Relaxed structures: P63/mmc BN(0001) on Fm-3m KI(100)

18 cells of BN(0001) on 4 of KI(100), with [11-20] along [011]; the film is strained by +3.9% and −3.0% in the plane and +0.7% along its normal. The learned potential PET-MAD placed the film on the substrate, for up to three pairs of terminations. DFT then relaxed up to 6 Å on each side of the interface, with the rest of the substrate held and the rest of the film rigid, and the same atoms of each slab alone.

The interface (108 B, 24 I, 24 K and 108 N atoms), relaxed in r2SCAN+rVV10:
264
Lattice="4.9589 0 0 0 19.8354 0 0 0 51.2" pbc="T T F"
I 0.001 0.001 6.723
I 0.001 4.96 6.723
I 0.001 9.918 6.723
I 0.001 14.877 6.723
K 2.482 2.482 6.757
K 2.482 7.441 6.757
K 2.482 12.399 6.757
K 2.482 17.358 6.757
K 0.012 0.009 10.229
I 2.476 2.48 10.245
K 0.012 4.968 10.229
I 2.476 7.439 10.245
K 0.012 9.927 10.229
I 2.476 12.398 10.245
K 0.012 14.886 10.229
I 2.476 17.357 10.245
I 0 0 13.742
K 2.479 2.479 13.742
I 0 4.959 13.742
K 2.479 7.438 13.742
I 0 9.918 13.742
K 2.479 12.397 13.742
I 0 14.877 13.742
K 2.479 17.356 13.742
K 0 0 17.249
I 2.479 2.479 17.249
K 0 4.959 17.249
I 2.479 7.438 17.249
K 0 9.918 17.249
I 2.479 12.397 17.249
K 0 14.877 17.249
I 2.479 17.356 17.249
K 2.47 2.467 20.748
K 2.47 7.427 20.749
K 2.47 12.385 20.749
K 2.47 17.341 20.748
I 4.949 4.947 20.761
I 4.95 9.906 20.764
I 4.95 14.864 20.766
I 4.949 19.822 20.76
I 2.464 2.461 24.241
I 2.467 7.421 24.238
I 2.471 12.379 24.236
I 2.467 17.337 24.238
K 4.943 4.943 24.256
K 4.951 9.901 24.263
K 4.952 14.857 24.266
K 4.944 19.816 24.253
B 2.186 0.366 27.824
B 4.664 0.368 27.819
N 0.974 1.11 27.812
N 3.453 1.11 27.824
B 1.085 2.572 27.814
B 3.561 2.571 27.816
N 2.352 3.316 27.848
N 4.83 3.316 27.801
B 2.46 4.772 27.823
B 4.94 4.775 27.817
N 1.249 5.518 27.806
N 3.727 5.519 27.802
B 1.361 6.979 27.816
B 3.836 6.982 27.816
N 0.148 7.721 27.805
B 0.258 9.179 27.807
B 2.734 9.18 27.815
N 1.524 9.926 27.798
N 4.004 9.925 27.784
B 1.636 11.388 27.814
B 4.112 11.389 27.816
N 0.423 12.129 27.805
B 0.535 13.588 27.802
B 3.009 13.586 27.81
N 1.8 14.335 27.804
N 4.279 14.333 27.779
B 1.911 15.795 27.817
B 4.388 15.795 27.817
N 0.697 16.537 27.808
N 3.177 16.536 27.842
B 0.811 17.998 27.809
B 3.285 17.995 27.813
N 2.078 18.743 27.827
N 4.555 18.742 27.79
N 2.625 7.724 27.86
N 2.901 12.13 27.854
N 2.303 0.305 31.091
N 4.781 0.307 31.089
B 1.092 1.05 31.094
B 3.569 1.05 31.092
N 1.199 2.511 31.092
N 3.679 2.51 31.092
B 2.468 3.254 31.091
B 4.946 3.256 31.091
N 0.097 4.716 31.09
N 2.578 4.714 31.092
B 1.367 5.459 31.094
B 3.844 5.459 31.094
N 1.475 6.92 31.092
N 3.956 6.919 31.092
B 0.264 7.665 31.091
B 2.743 7.662 31.091
N 0.373 9.124 31.09
N 2.855 9.122 31.092
B 1.643 9.866 31.093
B 4.121 9.868 31.093
N 1.752 11.326 31.091
N 4.232 11.328 31.09
B 0.541 12.071 31.091
B 3.02 12.071 31.09
N 0.649 13.531 31.089
N 3.13 13.531 31.091
B 1.917 14.274 31.09
B 4.397 14.276 31.093
N 2.027 15.734 31.09
N 4.505 15.736 31.089
B 0.815 16.478 31.091
B 3.294 16.479 31.091
N 0.924 17.939 31.09
N 3.405 17.938 31.091
B 2.193 18.681 31.09
B 4.672 18.683 31.09
B 2.167 0.378 34.347
B 4.647 0.378 34.347
N 0.956 1.122 34.347
N 3.435 1.122 34.347
B 1.065 2.582 34.347
B 3.545 2.582 34.347
N 2.333 3.326 34.347
N 4.813 3.326 34.347
B 2.443 4.786 34.347
B 4.922 4.786 34.347
N 1.231 5.53 34.347
N 3.711 5.53 34.347
B 1.341 6.99 34.347
B 3.82 6.99 34.347
N 0.129 7.734 34.347
N 2.609 7.734 34.347
B 0.239 9.194 34.347
B 2.718 9.194 34.347
N 1.507 9.938 34.347
N 3.986 9.938 34.347
B 1.616 11.398 34.347
B 4.096 11.398 34.347
N 0.405 12.142 34.347
N 2.884 12.142 34.347
B 0.514 13.602 34.347
B 2.994 13.602 34.347
N 1.782 14.346 34.347
N 4.262 14.346 34.347
B 1.892 15.806 34.347
B 4.371 15.806 34.347
N 0.68 16.55 34.347
N 3.16 16.55 34.347
B 0.79 18.009 34.347
B 3.269 18.009 34.347
N 2.058 18.754 34.347
N 4.537 18.754 34.347
N 2.171 0.369 37.605
N 4.651 0.369 37.605
B 0.96 1.113 37.605
B 3.439 1.113 37.605
N 1.069 2.573 37.605
N 3.549 2.573 37.605
B 2.337 3.317 37.605
B 4.817 3.317 37.605
N 2.447 4.777 37.605
N 4.926 4.777 37.605
B 1.236 5.521 37.605
B 3.715 5.521 37.605
N 1.345 6.981 37.605
N 3.825 6.981 37.605
B 0.134 7.725 37.605
B 2.613 7.725 37.605
N 0.243 9.185 37.605
N 2.723 9.185 37.605
B 1.511 9.929 37.605
B 3.991 9.929 37.605
N 1.621 11.389 37.605
N 4.1 11.389 37.605
B 0.409 12.133 37.605
B 2.889 12.133 37.605
N 0.519 13.593 37.605
N 2.998 13.593 37.605
B 1.786 14.337 37.605
B 4.266 14.337 37.605
N 1.896 15.797 37.605
N 4.375 15.797 37.605
B 0.685 16.541 37.605
B 3.164 16.541 37.605
N 0.794 18.001 37.605
N 3.274 18.001 37.605
B 2.062 18.745 37.605
B 4.542 18.745 37.605
B 2.146 0.381 40.975
B 4.625 0.381 40.975
N 0.934 1.125 40.975
N 3.413 1.125 40.975
B 1.044 2.585 40.975
B 3.523 2.585 40.975
N 2.311 3.329 40.975
N 4.79 3.329 40.975
B 2.421 4.788 40.975
B 4.9 4.788 40.975
N 1.209 5.533 40.975
N 3.688 5.533 40.975
B 1.319 6.992 40.975
B 3.799 6.992 40.975
N 0.107 7.737 40.975
N 2.587 7.737 40.975
B 0.217 9.196 40.975
B 2.696 9.196 40.975
N 1.485 9.941 40.975
N 3.964 9.941 40.975
B 1.595 11.4 40.975
B 4.074 11.4 40.975
N 0.383 12.145 40.975
N 2.862 12.145 40.975
B 0.493 13.604 40.975
B 2.972 13.604 40.975
N 1.76 14.349 40.975
N 4.239 14.349 40.975
B 1.87 15.808 40.975
B 4.35 15.808 40.975
N 0.658 16.552 40.975
N 3.138 16.552 40.975
B 0.768 18.012 40.975
B 3.248 18.012 40.975
N 2.036 18.756 40.975
N 4.515 18.756 40.975
N 2.2 0.356 44.321
N 4.68 0.356 44.321
B 0.989 1.099 44.321
B 3.469 1.099 44.321
N 1.098 2.559 44.321
N 3.578 2.559 44.321
B 2.366 3.303 44.321
B 4.846 3.303 44.321
N 2.476 4.763 44.321
N 4.955 4.763 44.321
B 1.265 5.507 44.321
B 3.744 5.507 44.321
N 1.374 6.967 44.321
N 3.853 6.967 44.321
B 0.163 7.711 44.321
B 2.642 7.711 44.321
N 0.272 9.171 44.321
N 2.751 9.171 44.321
B 1.54 9.915 44.321
B 4.019 9.915 44.321
N 1.649 11.375 44.321
N 4.128 11.375 44.321
B 0.438 12.119 44.321
B 2.918 12.119 44.321
N 0.547 13.579 44.321
N 3.027 13.579 44.321
B 1.816 14.323 44.321
B 4.295 14.323 44.321
N 1.925 15.783 44.321
N 4.404 15.783 44.321
B 0.714 16.527 44.321
B 3.193 16.527 44.321
N 0.823 17.987 44.321
N 3.302 17.987 44.321
B 2.091 18.731 44.321
B 4.571 18.731 44.321

The strained slab of P63/mmc BN(0001) alone (108 B and 108 N atoms), relaxed in r2SCAN+rVV10:
216
Lattice="4.9589 0 0 0 19.8354 0 0 0 30.24" pbc="T T F"
B 2.215 0.35 6.773
B 4.695 0.35 6.773
N 1.003 1.094 6.773
N 3.483 1.094 6.773
B 1.113 2.554 6.773
B 3.593 2.554 6.773
N 2.381 3.298 6.773
N 4.86 3.298 6.773
B 0.011 4.758 6.773
B 2.491 4.758 6.773
N 1.279 5.502 6.773
N 3.758 5.502 6.773
B 1.389 6.962 6.773
B 3.868 6.962 6.773
N 0.177 7.706 6.773
N 2.656 7.706 6.773
B 0.287 9.166 6.773
B 2.766 9.166 6.773
N 1.554 9.91 6.773
N 4.034 9.91 6.773
B 1.664 11.37 6.773
B 4.144 11.37 6.773
N 0.452 12.114 6.773
N 2.932 12.114 6.773
B 0.562 13.574 6.773
B 3.042 13.574 6.773
N 1.83 14.318 6.773
N 4.309 14.318 6.773
B 1.94 15.778 6.773
B 4.419 15.778 6.773
N 0.728 16.522 6.773
N 3.207 16.522 6.773
B 0.838 17.982 6.773
B 3.317 17.982 6.773
N 2.105 18.726 6.773
N 4.585 18.726 6.773
N 2.261 0.328 10.121
N 4.741 0.328 10.121
B 1.05 1.072 10.121
B 3.529 1.072 10.121
N 1.159 2.532 10.121
N 3.639 2.532 10.121
B 2.427 3.276 10.121
B 4.907 3.276 10.121
N 0.058 4.736 10.121
N 2.537 4.736 10.121
B 1.326 5.48 10.121
B 3.805 5.48 10.121
N 1.435 6.94 10.121
N 3.914 6.94 10.121
B 0.224 7.684 10.121
B 2.703 7.684 10.121
N 0.333 9.144 10.121
N 2.813 9.144 10.121
B 1.601 9.888 10.121
B 4.08 9.888 10.121
N 1.71 11.348 10.121
N 4.19 11.348 10.121
B 0.499 12.092 10.121
B 2.978 12.092 10.121
N 0.609 13.552 10.121
N 3.088 13.552 10.121
B 1.876 14.296 10.121
B 4.356 14.296 10.121
N 1.986 15.756 10.121
N 4.465 15.756 10.121
B 0.774 16.5 10.121
B 3.254 16.5 10.121
N 0.884 17.96 10.121
N 3.364 17.96 10.121
B 2.152 18.704 10.121
B 4.631 18.704 10.121
B 2.231 0.347 13.493
B 4.71 0.347 13.493
N 1.019 1.091 13.493
N 3.499 1.091 13.493
B 1.129 2.551 13.493
B 3.608 2.551 13.493
N 2.397 3.295 13.493
N 4.876 3.295 13.493
B 0.027 4.755 13.493
B 2.506 4.755 13.493
N 1.295 5.499 13.493
N 3.774 5.499 13.493
B 1.404 6.959 13.493
B 3.884 6.959 13.493
N 0.193 7.703 13.493
N 2.672 7.703 13.493
B 0.302 9.163 13.493
B 2.782 9.163 13.493
N 1.57 9.907 13.493
N 4.05 9.907 13.493
B 1.68 11.367 13.493
B 4.159 11.367 13.493
N 0.468 12.111 13.493
N 2.948 12.111 13.493
B 0.578 13.571 13.493
B 3.057 13.571 13.493
N 1.846 14.315 13.493
N 4.325 14.315 13.493
B 1.955 15.775 13.493
B 4.434 15.775 13.493
N 0.744 16.519 13.493
N 3.223 16.519 13.493
B 0.853 17.979 13.493
B 3.333 17.979 13.493
N 2.121 18.723 13.493
N 4.601 18.723 13.493
N 2.235 0.338 16.751
N 4.714 0.338 16.751
B 1.023 1.083 16.751
B 3.503 1.083 16.751
N 1.133 2.542 16.751
N 3.612 2.542 16.751
B 2.401 3.287 16.751
B 4.88 3.287 16.751
N 0.031 4.746 16.751
N 2.51 4.746 16.751
B 1.299 5.49 16.751
B 3.778 5.49 16.751
N 1.408 6.95 16.751
N 3.888 6.95 16.751
B 0.197 7.694 16.751
B 2.676 7.694 16.751
N 0.306 9.154 16.751
N 2.786 9.154 16.751
B 1.574 9.898 16.751
B 4.054 9.898 16.751
N 1.684 11.358 16.751
N 4.163 11.358 16.751
B 0.472 12.102 16.751
B 2.952 12.102 16.751
N 0.582 13.562 16.751
N 3.061 13.562 16.751
B 1.85 14.306 16.751
B 4.329 14.306 16.751
N 1.959 15.766 16.751
N 4.439 15.766 16.751
B 0.748 16.51 16.751
B 3.227 16.51 16.751
N 0.857 17.97 16.751
N 3.337 17.97 16.751
B 2.125 18.714 16.751
B 4.605 18.714 16.751
B 2.209 0.35 20.12
B 4.688 0.35 20.12
N 0.997 1.094 20.121
N 3.476 1.094 20.121
B 1.107 2.554 20.12
B 3.586 2.554 20.12
N 2.374 3.298 20.121
N 4.854 3.298 20.121
B 0.005 4.758 20.12
B 2.484 4.758 20.12
N 1.272 5.502 20.121
N 3.752 5.502 20.121
B 1.382 6.961 20.12
B 3.862 6.961 20.12
N 0.17 7.706 20.121
N 2.65 7.706 20.121
B 0.28 9.165 20.12
B 2.76 9.165 20.12
N 1.548 9.91 20.121
N 4.027 9.91 20.121
B 1.658 11.369 20.12
B 4.137 11.369 20.12
N 0.446 12.114 20.121
N 2.925 12.114 20.121
B 0.556 13.573 20.12
B 3.035 13.573 20.12
N 1.823 14.318 20.121
N 4.303 14.318 20.121
B 1.933 15.777 20.12
B 4.413 15.777 20.12
N 0.721 16.521 20.121
N 3.201 16.521 20.121
B 0.831 17.981 20.12
B 3.311 17.981 20.12
N 2.099 18.725 20.121
N 4.578 18.725 20.121
N 2.263 0.325 23.467
N 4.743 0.325 23.467
B 1.052 1.068 23.467
B 3.532 1.068 23.467
N 1.161 2.529 23.467
N 3.641 2.529 23.467
B 2.43 3.272 23.467
B 4.909 3.272 23.467
N 0.059 4.732 23.467
N 2.539 4.732 23.467
B 1.328 5.476 23.467
B 3.807 5.476 23.467
N 1.437 6.936 23.467
N 3.916 6.936 23.467
B 0.226 7.68 23.467
B 2.705 7.68 23.467
N 0.335 9.14 23.467
N 2.814 9.14 23.467
B 1.603 9.884 23.467
B 4.083 9.884 23.467
N 1.712 11.344 23.467
N 4.192 11.344 23.467
B 0.501 12.088 23.467
B 2.981 12.088 23.467
N 0.61 13.548 23.467
N 3.09 13.548 23.467
B 1.879 14.292 23.467
B 4.358 14.292 23.467
N 1.988 15.752 23.467
N 4.467 15.752 23.467
B 0.777 16.496 23.467
B 3.256 16.496 23.467
N 0.886 17.956 23.467
N 3.365 17.956 23.467
B 2.154 18.7 23.467
B 4.634 18.7 23.467
